Relaxed structures from a DFT study of Cr on N's site in free-standing monolayer h-BN

They can include metastable forms and reference structures, such as a clean host or a free molecule. Learned potentials proposed many of the starting structures, and made any amorphous part.

A slab (B81CrN80, net moment 3 μB), relaxed in rev-vdW-DF2:
162
Lattice="22.5838 0 0 -11.2919 19.5581 0 0 0 16" pbc="T T F"
B 8.782 6.519 6.95
N 6.273 7.967 6.926
N 8.782 7.968 6.929
N 11.292 7.968 6.95
B 5.018 8.691 6.921
B 7.527 8.692 6.915
B 10.037 8.693 6.933
N 2.509 10.139 6.919
N 5.018 10.141 6.896
N 7.528 10.141 6.9
N 10.037 10.142 6.928
B 1.254 10.864 6.928
B 3.763 10.865 6.9
B 6.273 10.866 6.893
B 8.783 10.866 6.914
B 11.292 10.866 6.948
N 1.255 12.313 6.918
N 3.764 12.314 6.894
N 6.274 12.315 6.895
N 8.783 12.315 6.924
B 0 13.038 6.937
B 2.51 13.039 6.908
B 5.019 13.04 6.899
B 7.528 13.04 6.919
N 0 14.487 6.944
N 2.51 14.488 6.918
N 5.02 14.489 6.919
B 1.255 15.212 6.937
B 3.765 15.213 6.928
B 7.526 0 7.039
B 10.037 0 6.993
B 12.547 0 6.979
B 15.058 0 7.002
N 7.528 1.448 7.033
N 10.037 1.448 6.992
N 12.547 1.449 6.985
N 15.056 1.449 7.013
B 8.782 2.173 7.003
B 11.292 2.173 6.984
B 13.802 2.173 6.996
N 6.273 3.622 7.043
N 8.782 3.621 6.989
N 11.292 3.622 6.979
N 13.801 3.622 6.996
B 7.527 4.346 6.997
B 10.037 4.346 6.975
B 12.547 4.346 6.982
B 15.056 4.346 7.015
N 5.018 5.794 7.011
N 7.528 5.795 6.967
N 10.037 5.795 6.96
N 12.546 5.795 6.975
N 15.056 5.795 7.004
B 3.763 6.518 7.013
B 6.272 6.518 6.964
B 11.292 6.519 6.96
B 13.801 6.519 6.983
B 16.311 6.519 7.015
N -3.764 7.968 7.013
N -1.254 7.965 7.025
N 1.254 7.964 7.002
N 3.763 7.967 6.953
N 13.801 7.968 6.974
N 16.311 7.968 6.995
B -5.018 8.692 6.995
B -2.509 8.69 7.002
B 0 8.69 6.993
B 2.508 8.69 6.954
B 12.546 8.693 6.959
B 15.056 8.693 6.981
N -5.018 10.141 6.984
N -2.509 10.14 6.976
N 0 10.139 6.954
N 12.547 10.142 6.959
N 15.056 10.141 6.978
B -6.273 10.866 6.983
B -3.763 10.865 6.978
B -1.254 10.864 6.959
B 13.801 10.866 6.973
N -6.273 12.315 6.99
N -3.764 12.314 6.978
N -1.254 12.314 6.952
N 11.292 12.315 6.965
N 13.801 12.315 6.987
B -7.528 13.039 7.001
B -5.019 13.039 6.992
B -2.509 13.038 6.969
B 10.038 13.04 6.962
B 12.547 13.04 6.994
N -7.528 14.488 7.031
N -5.019 14.488 7.009
N -2.509 14.488 6.978
N 7.529 14.489 6.951
N 10.038 14.488 7.009
N 12.547 14.488 7.041
B -6.274 15.213 7.038
B -3.764 15.212 7.002
B -1.254 15.212 6.967
B 6.275 15.214 6.953
B 8.783 15.213 7.011
N -3.765 16.661 7.02
N -1.255 16.661 6.978
N 1.255 16.661 6.952
N 3.766 16.662 6.953
N 6.276 16.663 7.001
B -2.51 17.385 7.003
B 0 17.385 6.969
B 2.511 17.385 6.959
B 5.021 17.386 6.992
N -2.51 18.834 7.01
N 0 18.834 6.979
N 2.511 18.834 6.976
N 5.022 18.835 7.025
B 5.017 0.001 7.145
B 17.568 0.001 7.103
N 5.021 1.449 7.14
N 17.563 1.449 7.117
B 6.273 2.173 7.068
B 16.31 2.173 7.056
N 16.31 3.622 7.053
B 5.018 4.346 7.075
B 17.565 4.346 7.094
N -2.511 5.796 7.117
N 2.51 5.796 7.091
N 17.565 5.795 7.052
B -3.764 6.519 7.056
B -1.254 6.516 7.104
B 1.254 6.516 7.087
B -8.782 15.212 7.066
B 11.292 15.212 7.073
N -8.782 16.658 7.138
N -6.275 16.662 7.076
N 8.782 16.659 7.09
B -7.53 17.386 7.144
B -5.02 17.386 7.059
B 7.531 17.387 7.086
N -5.021 18.834 7.077
B 3.77 2.174 7.243
B 18.814 2.174 7.231
N 3.768 3.624 7.188
N 18.816 3.624 7.194
B -2.513 4.351 7.231
B 2.513 4.351 7.221
N 0 5.79 7.172
N 11.292 16.656 7.186
B -10.035 17.38 7.241
B 10.035 17.38 7.219
N -7.532 18.836 7.216
N 7.532 18.836 7.172
B 2.511 -0.001 7.388
B 20.072 -0.002 7.361
N 2.527 1.454 7.445
N 20.056 1.453 7.429
N -1.267 3.636 7.429
N 1.268 3.637 7.429
B 0 4.349 7.362
N -10.033 18.816 7.444
N 10.031 18.815 7.427
B 1.324 2.217 7.768
B 21.258 2.214 7.76
B 11.288 19.476 7.767
Cr -0.005 1.451 9.107

A slab (B81CrN80, charge -1, net moment 2 μB), relaxed in rev-vdW-DF2:
162
Lattice="22.5838 0 0 -11.2919 19.5581 0 0 0 16" pbc="T T F"
N 0 14.488 6.847
B 7.522 -0.001 6.944
B 10.035 -0.001 6.892
B 12.549 -0.001 6.893
B 15.062 -0.001 6.945
N 10.036 1.448 6.906
N 12.548 1.448 6.907
B 8.777 2.171 6.935
B 11.292 2.171 6.909
B 13.807 2.171 6.935
N 8.78 3.621 6.942
N 11.292 3.621 6.918
N 13.803 3.621 6.942
B 10.035 4.344 6.928
B 12.549 4.344 6.928
N 10.036 5.794 6.929
N 12.547 5.794 6.929
B 8.779 6.517 6.939
B 11.292 6.518 6.925
B 13.805 6.517 6.938
N 6.271 7.967 6.943
N 8.781 7.968 6.929
N 11.292 7.968 6.924
N 13.803 7.968 6.929
N 16.313 7.967 6.943
B -5.014 8.689 6.935
B -2.506 8.688 6.945
B 2.506 8.688 6.946
B 5.014 8.689 6.936
B 7.525 8.692 6.929
B 10.036 8.693 6.926
B 12.548 8.693 6.926
B 15.059 8.692 6.928
N -5.017 10.141 6.907
N -2.508 10.14 6.901
N 0 10.141 6.9
N 2.508 10.14 6.901
N 5.017 10.141 6.908
N 7.527 10.142 6.919
N 10.037 10.142 6.93
N 12.547 10.142 6.929
N 15.057 10.142 6.918
B -6.272 10.867 6.909
B -3.762 10.864 6.893
B -1.254 10.863 6.885
B 1.254 10.863 6.886
B 3.762 10.864 6.894
B 6.272 10.867 6.911
B 8.782 10.869 6.929
B 11.292 10.87 6.939
B 13.802 10.869 6.928
N -6.273 12.316 6.907
N -3.764 12.315 6.876
N -1.255 12.314 6.86
N 1.255 12.314 6.861
N 3.764 12.315 6.878
N 6.273 12.316 6.909
N 8.782 12.317 6.944
N 13.801 12.317 6.943
B -7.529 13.044 6.935
B -5.019 13.041 6.892
B -2.509 13.039 6.863
B 0 13.038 6.854
B 2.509 13.039 6.865
B 5.019 13.041 6.894
B 7.529 13.044 6.937
N -5.019 14.489 6.9
N -2.509 14.488 6.86
N 2.509 14.488 6.861
N 5.019 14.489 6.902
B -6.276 15.218 6.944
B -3.766 15.214 6.884
B -1.255 15.212 6.854
B 1.255 15.212 6.854
B 3.766 15.214 6.886
B 6.276 15.218 6.946
N -3.765 16.661 6.899
N -1.255 16.661 6.86
N 1.255 16.661 6.861
N 3.764 16.661 6.901
B -2.512 17.386 6.884
B 0 17.385 6.863
B 2.512 17.385 6.886
N -2.511 18.833 6.899
N 0 18.833 6.876
N 2.511 18.833 6.901
N 7.525 1.448 6.96
N 15.059 1.448 6.961
B 6.262 2.169 7.022
B 16.322 2.169 7.023
N 6.27 3.62 7.025
N 16.314 3.62 7.026
B 7.52 4.342 6.975
B 15.064 4.342 6.975
N 5.015 5.793 7.026
N 7.525 5.794 6.963
N 15.058 5.794 6.963
N 17.568 5.793 7.026
B -3.755 6.512 7.023
B 3.755 6.512 7.023
B 6.266 6.515 6.976
B 16.318 6.515 6.975
N -3.761 7.966 6.961
N -1.253 7.966 6.979
N 1.253 7.967 6.98
N 3.761 7.966 6.962
B 0 8.688 6.952
N 11.292 12.317 6.964
B 10.038 13.047 6.977
B 12.546 13.047 6.976
N -7.528 14.491 6.961
N 7.528 14.491 6.963
N 10.037 14.491 7.027
N 12.546 14.491 7.026
B -8.785 15.223 7.023
B 8.785 15.223 7.024
N -6.274 16.663 6.978
N 6.274 16.663 6.98
B -5.023 17.387 6.95
B 5.023 17.387 6.953
N -5.021 18.833 6.978
N 5.021 18.833 6.98
B 5.009 0 7.067
B 17.575 0 7.069
N 5.015 1.447 7.087
N 17.569 1.447 7.088
B 5.006 4.339 7.081
B 17.578 4.339 7.082
N -2.506 5.793 7.088
N 0 5.793 7.138
N 2.506 5.793 7.088
B -1.25 6.511 7.069
B 1.25 6.511 7.069
B 11.292 15.226 7.083
N -8.783 16.664 7.088
N 8.783 16.664 7.089
B -7.533 17.393 7.068
B 7.533 17.393 7.07
N -7.53 18.835 7.137
N 7.53 18.835 7.139
B 3.747 2.164 7.219
B 18.837 2.164 7.22
N 3.763 3.621 7.194
N 18.821 3.621 7.194
B -2.493 4.336 7.22
B 2.494 4.336 7.22
N 11.292 16.661 7.195
B -10.038 17.404 7.22
B 10.038 17.404 7.222
B 2.501 0.005 7.325
B 20.083 0.005 7.327
B 0 4.337 7.326
N 2.517 1.448 7.406
N 20.067 1.448 7.407
N -1.257 3.629 7.406
N 1.258 3.629 7.407
N -10.032 18.828 7.407
N 10.032 18.827 7.408
B 1.286 2.191 7.806
B 21.298 2.191 7.806
B 11.292 19.521 7.807
Cr 0 1.449 9.153
